Relaxed structures: P6422 TaSi2(0001) on P21/c As2Se3(010)

5 cells of TaSi2(0001) on 2 of As2Se3(010), with [1-100] along [100]; the film is strained by +4.4% and +1.6% in the plane and −1.0% along its normal. The learned potential PET-MAD placed the film on the substrate, for up to three pairs of terminations. DFT then relaxed up to 6 Å on each side of the interface, with the rest of the substrate held and the rest of the film rigid, and the same atoms of each slab alone.

The interface (40 As, 60 Se, 60 Si and 30 Ta atoms), relaxed in r2SCAN+rVV10:
190
Lattice="-8.6126 0 0 -4.197 -12.1222 0 0 0 50.4" pbc="T T F"
Se -6.19 -1.753 7.155
Se -1.883 -1.753 7.155
Se -10.43 -7.161 7.311
Se -6.124 -7.161 7.311
As -4.65 -0.072 8.005
As -0.344 -0.072 8.005
As -8.87 -8.825 8.147
As -4.563 -8.825 8.147
Se -8.172 -4.483 8.204
Se -3.866 -4.483 8.204
Se -10.278 -10.549 9.144
Se -5.971 -10.549 9.144
As -6.758 -2.776 9.238
As -2.452 -2.776 9.238
As -6.758 -6.098 9.357
As -2.452 -6.098 9.357
Se -8.332 -1.118 10.063
Se -4.026 -1.118 10.063
Se -8.287 -7.797 10.239
Se -3.981 -7.797 10.239
Se -8.686 -4.201 12.139
Se -4.38 -4.201 12.139
Se -8.632 -10.938 12.424
Se -4.326 -10.938 12.424
As -10.194 -5.927 12.987
As -5.888 -5.927 12.987
As -10.201 -9.264 13.205
As -5.895 -9.264 13.205
Se -6.698 -1.472 13.252
Se -2.392 -1.472 13.252
Se -8.796 -7.533 14.212
Se -4.49 -7.533 14.212
As -8.103 -3.203 14.258
As -3.797 -3.203 14.258
As -12.293 -11.988 14.477
As -7.986 -11.988 14.477
Se -6.534 -4.877 15.039
Se -2.227 -4.877 15.039
Se -10.785 -10.262 15.324
Se -6.478 -10.262 15.324
Se -6.331 -1.86 17.13
Se -2.025 -1.86 17.13
Se -10.582 -7.246 17.415
Se -6.276 -7.246 17.415
As -4.823 -0.134 17.978
As -0.517 -0.134 17.978
As -9.013 -8.92 18.196
As -4.707 -8.92 18.196
Se -8.32 -4.589 18.243
Se -4.013 -4.589 18.243
Se -10.418 -10.65 19.203
Se -6.112 -10.65 19.203
As -6.914 -2.859 19.249
As -2.608 -2.859 19.249
As -6.922 -6.195 19.468
As -2.615 -6.195 19.468
Se -8.484 -1.185 20.03
Se -4.177 -1.185 20.03
Se -8.43 -7.921 20.315
Se -4.123 -7.921 20.315
Se -8.686 -4.201 22.121
Se -4.38 -4.201 22.121
Se -8.632 -10.938 22.406
Se -4.326 -10.938 22.406
As -10.194 -5.927 22.969
As -5.888 -5.927 22.969
As -10.201 -9.264 23.187
As -5.895 -9.264 23.187
Se -6.698 -1.472 23.234
Se -2.392 -1.472 23.234
Se -8.796 -7.533 24.194
Se -4.49 -7.533 24.194
As -8.103 -3.203 24.24
As -3.797 -3.203 24.24
As -12.293 -11.988 24.459
As -7.986 -11.988 24.459
Se -6.534 -4.877 25.021
Se -2.227 -4.877 25.021
Se -10.785 -10.262 25.306
Se -6.478 -10.262 25.306
Se -6.093 -1.78 27.016
Se -10.841 -7.282 27.585
As -9.002 -8.713 27.757
As -4.133 -8.748 27.805
Se -5.708 -7.12 27.764
As -4.462 -0.178 27.771
Se -1.69 -1.823 28.068
Se -7.749 -4.665 28.636
Se -10.134 -10.617 28.658
Se -3.859 -4.46 28.676
As -4.58 -12.097 28.843
As -5.912 -3.156 28.994
Se -6.115 -10.634 29.974
As -6.64 -6.282 30.099
As -2.744 -2.826 30.124
Se -8.247 -8.207 30.353
Se -4.234 -0.783 30.477
Se -7.813 -1.506 30.551
Se -3.188 -8.916 30.708
As -10.174 -5.588 30.873
Si -4.45 -3.414 32.404
Si -11.434 -10.574 32.474
Si -8.794 -10.413 32.518
Si -7.076 -8.2 32.505
Ta -9.995 -8.064 32.485
Si -4.523 -8.048 32.492
Si -3.211 -5.76 32.508
Si -8.502 -5.439 32.505
Si -7.077 -3.276 32.506
Ta -1.613 -3.238 32.506
Si -2.762 -0.854 32.5
Ta -5.922 -0.801 32.484
Si -0.244 -0.69 32.509
Ta -5.774 -10.54 32.578
Ta -5.846 -5.712 32.57
Ta -7.93 -11.727 34.614
Ta -3.667 -9.315 34.644
Si -10.923 -6.88 34.611
Ta -7.973 -6.867 34.625
Si -9.355 -4.432 34.64
Ta -8.015 -2.015 34.618
Si -5.022 -2.045 34.583
Si -10.873 -11.73 34.675
Si -4.965 -11.692 34.711
Si -9.279 -9.289 34.659
Si -6.597 -9.334 34.69
Si -5.002 -6.862 34.706
Si -6.633 -4.455 34.676
Ta -3.651 -4.455 34.697
Si -2.379 -2.054 34.668
Si -4.282 -10.568 36.836
Ta -10.079 -10.512 36.832
Si -7.273 -10.457 36.826
Si -8.618 -8.146 36.821
Ta -5.796 -8.091 36.845
Si -2.963 -8.026 36.816
Ta -10.125 -5.671 36.816
Si -4.331 -5.735 36.844
Si -7.312 -5.592 36.822
Si -8.664 -3.3 36.817
Ta -5.84 -3.227 36.824
Si -3.02 -3.167 36.842
Si -4.382 -0.883 36.807
Si -7.34 -0.76 36.814
Ta -1.552 -0.828 36.837
Si -11.541 -10.555 38.984
Si -8.618 -10.467 38.982
Ta -5.775 -10.513 38.984
Ta -10.104 -8.088 38.984
Si -7.257 -8.13 38.984
Si -4.333 -8.043 38.982
Ta -5.819 -5.664 38.984
Si -2.972 -5.706 38.984
Si -8.661 -5.618 38.982
Si -7.301 -3.281 38.984
Si -4.377 -3.194 38.982
Ta -1.535 -3.239 38.984
Si -3.016 -0.857 38.984
Si -8.705 -0.769 38.982
Ta -5.863 -0.815 38.984
Si -10.868 -11.726 41.135
Ta -7.917 -11.726 41.136
Si -4.965 -11.723 41.13
Si -9.293 -9.299 41.13
Si -6.583 -9.302 41.135
Ta -3.633 -9.301 41.136
Si -10.912 -6.877 41.135
Ta -7.961 -6.877 41.136
Si -5.009 -6.874 41.13
Si -6.627 -4.453 41.135
Ta -3.676 -4.452 41.136
Si -9.337 -4.45 41.13
Ta -8.005 -2.028 41.136
Si -5.052 -2.025 41.13
Si -2.343 -2.028 41.135
Ta -10.076 -10.51 43.194
Ta -5.791 -8.086 43.194
Ta -10.119 -5.661 43.194
Ta -5.835 -3.237 43.194
Ta -1.55 -0.812 43.194
Si -7.127 -10.481 43.305
Si -4.411 -10.543 43.307
Si -8.739 -8.119 43.307
Si -2.842 -8.057 43.305
Si -4.455 -5.694 43.307
Si -7.17 -5.632 43.305
Si -8.783 -3.27 43.307
Si -2.886 -3.208 43.305
Si -7.214 -0.783 43.305
Si -4.498 -0.846 43.307

The strained slab of P6422 TaSi2(0001) alone (60 Si and 30 Ta atoms), relaxed in r2SCAN+rVV10:
90
Lattice="-8.6126 0 0 -4.197 -12.1222 0 0 0 24" pbc="T T F"
Si -10.969 -10.499 6.414
Si -0.696 -0.856 6.409
Si -8.521 -10.546 6.536
Si -7.299 -8.138 6.535
Si -4.818 -8.088 6.541
Si -2.834 -5.785 6.513
Si -8.862 -5.565 6.515
Si -6.78 -3.215 6.512
Si -4.342 -3.227 6.524
Si -3.124 -0.777 6.536
Ta -5.884 -10.552 6.71
Ta -9.971 -8.05 6.723
Ta -5.843 -5.67 6.701
Ta -1.711 -3.306 6.713
Ta -5.741 -0.772 6.705
Si -10.942 -11.712 8.691
Si -4.9 -11.747 8.691
Ta -3.636 -9.305 8.668
Si -10.963 -6.901 8.732
Ta -8.023 -6.875 8.743
Si -6.7 -4.463 8.747
Ta -3.629 -4.462 8.748
Si -9.31 -4.436 8.727
Ta -8.009 -2.03 8.663
Ta -7.928 -11.729 8.822
Si -9.261 -9.334 8.759
Si -6.616 -9.28 8.771
Si -4.962 -6.869 8.753
Si -5.041 -2.067 8.767
Si -2.381 -1.989 8.752
Si -4.301 -10.567 10.886
Ta -10.087 -10.531 10.919
Si -7.247 -10.434 10.932
Si -8.639 -8.162 10.915
Ta -5.801 -8.08 10.934
Si -2.974 -8.052 10.892
Ta -10.134 -5.668 10.908
Si -4.347 -5.728 10.917
Si -7.305 -5.609 10.913
Si -8.678 -3.281 10.891
Ta -5.852 -3.259 10.932
Si -3.011 -3.17 10.912
Si -4.407 -0.905 10.931
Si -7.351 -0.77 10.884
Ta -1.565 -0.803 10.921
Si -11.55 -10.559 13.075
Si -8.626 -10.472 13.073
Ta -5.784 -10.517 13.075
Ta -10.112 -8.093 13.075
Si -7.265 -8.135 13.075
Si -4.341 -8.047 13.073
Ta -5.827 -5.668 13.075
Si -2.981 -5.71 13.075
Si -8.669 -5.623 13.073
Si -7.309 -3.286 13.075
Si -4.385 -3.198 13.073
Ta -1.543 -3.244 13.075
Si -3.024 -0.861 13.075
Si -8.713 -0.774 13.073
Ta -5.871 -0.819 13.075
Si -10.876 -11.73 15.226
Ta -7.925 -11.73 15.228
Si -4.973 -11.727 15.221
Si -9.301 -9.303 15.221
Si -6.592 -9.306 15.226
Ta -3.641 -9.306 15.228
Si -10.92 -6.881 15.226
Ta -7.969 -6.881 15.228
Si -5.017 -6.878 15.221
Si -9.345 -4.454 15.221
Si -6.635 -4.457 15.226
Ta -3.685 -4.457 15.228
Ta -8.013 -2.032 15.228
Si -5.061 -2.03 15.221
Si -2.351 -2.033 15.226
Ta -10.084 -10.515 17.285
Ta -5.799 -8.09 17.285
Ta -10.127 -5.666 17.285
Ta -5.843 -3.241 17.285
Ta -1.559 -0.817 17.285
Si -7.135 -10.485 17.396
Si -4.419 -10.548 17.398
Si -8.747 -8.123 17.398
Si -2.85 -8.061 17.396
Si -4.463 -5.699 17.398
Si -7.179 -5.637 17.396
Si -8.791 -3.274 17.398
Si -2.894 -3.212 17.396
Si -7.222 -0.788 17.396
Si -4.507 -0.85 17.398
